Relaxed surfaces of CoNiSi4 (P4/mmm)

Miller indices refer to the conventional cell with roughly a = 3.8 Å, c = 5.3 Å. A slab's termination, or an adsorbate's site, needn't be the most stable one. Unless it was free, the lattice is the bulk crystal's, which may come from another functional.

A (101) slab (3 Co, 3 Ni and 12 Si atoms), relaxed in RPBE:
18
Lattice="3.8228 0 0 0 6.6379 0 0 0 21.8601" pbc="T T F"
Si 1.911 3.373 7.095
Si 0 6.618 7.064
Ni 1.911 1.129 7.757
Co 0 4.443 7.783
Si 0 2.246 8.584
Si 1.911 5.544 8.567
Si 1.911 1.15 10.12
Si 0 4.419 10.085
Co 0 2.235 10.93
Ni 1.911 5.554 10.93
Si 1.911 3.319 11.74
Si 0 0.051 11.775
Si 0 2.223 13.277
Si 1.911 5.563 13.294
Co 0 0.026 14.077
Ni 1.911 3.341 14.103
Si 1.911 1.096 14.765
Si 0 4.49 14.797

A (101) slab with CO added as an adsorbate (1 C, 6 Co, 6 Ni, 1 O and 24 Si atoms), relaxed in RPBE with the first 20 atoms held:
38
Lattice="-7.6455 0 0 -3.8228 -6.6379 0 0 0 21.8601" pbc="T T F"
Si -5.734 -3.264 5.845
Si -1.911 -3.264 5.845
Si -7.646 -0.02 5.814
Si -3.823 -0.02 5.814
Ni -9.557 -5.509 6.507
Ni -5.734 -5.509 6.507
Co -7.646 -2.195 6.533
Co -3.823 -2.195 6.533
Si -7.646 -4.392 7.334
Si -3.823 -4.392 7.334
Si -5.734 -1.094 7.317
Si -1.911 -1.094 7.317
Si -7.646 -2.219 8.835
Si -3.823 -2.219 8.835
Si -9.557 -5.488 8.87
Si -5.734 -5.488 8.87
Co -7.646 -4.403 9.68
Co -3.823 -4.403 9.68
Ni -5.734 -1.084 9.68
Ni -1.911 -1.084 9.68
Si -5.734 -3.317 10.429
Si -1.912 -3.317 10.429
Si -7.645 -6.592 10.463
Si -3.823 -6.591 10.495
Si -7.646 -4.402 11.947
Si -3.823 -4.421 12.024
Si -5.756 -1.053 12.043
Si -1.889 -1.053 12.043
Co -7.645 -6.602 12.782
Ni -5.731 -3.284 12.816
Ni -1.914 -3.284 12.816
Co -3.822 -6.6 13.108
Si -9.468 -5.474 13.431
Si -5.823 -5.474 13.431
Si -3.823 -2.142 13.449
Si -7.645 -2.258 13.466
C -3.82 -6.574 14.867
O -3.819 -6.557 16.034

A (101) slab with CO added as an adsorbate (1 C, 6 Co, 6 Ni, 1 O and 24 Si atoms), relaxed in RPBE with the first 20 atoms held:
38
Lattice="-7.6455 0 0 -3.8228 -6.6379 0 0 0 21.8601" pbc="T T F"
Si -5.734 -3.264 5.845
Si -1.911 -3.264 5.845
Si -7.646 -0.02 5.814
Si -3.823 -0.02 5.814
Ni -9.557 -5.509 6.507
Ni -5.734 -5.509 6.507
Co -7.646 -2.195 6.533
Co -3.823 -2.195 6.533
Si -7.646 -4.392 7.334
Si -3.823 -4.392 7.334
Si -5.734 -1.094 7.317
Si -1.911 -1.094 7.317
Si -7.646 -2.219 8.835
Si -3.823 -2.219 8.835
Si -9.557 -5.488 8.87
Si -5.734 -5.488 8.87
Co -7.646 -4.403 9.68
Co -3.823 -4.403 9.68
Ni -5.734 -1.084 9.68
Ni -1.911 -1.084 9.68
Si -5.734 -3.322 10.431
Si -7.641 -6.59 10.465
Si -3.827 -6.59 10.465
Si -1.911 -3.318 10.456
Si -7.664 -4.417 12.021
Si -3.805 -4.417 12.021
Si -5.734 -1.091 11.953
Si -1.911 -1.12 12.037
Co -7.645 -6.63 12.784
Co -3.824 -6.63 12.784
Ni -5.734 -3.318 12.819
Ni -1.911 -3.318 13.137
Si -9.557 -5.664 13.428
Si -5.734 -5.56 13.413
Si -7.545 -2.12 13.457
Si -3.924 -2.12 13.457
C -9.557 -3.335 14.923
O -9.557 -3.345 16.084
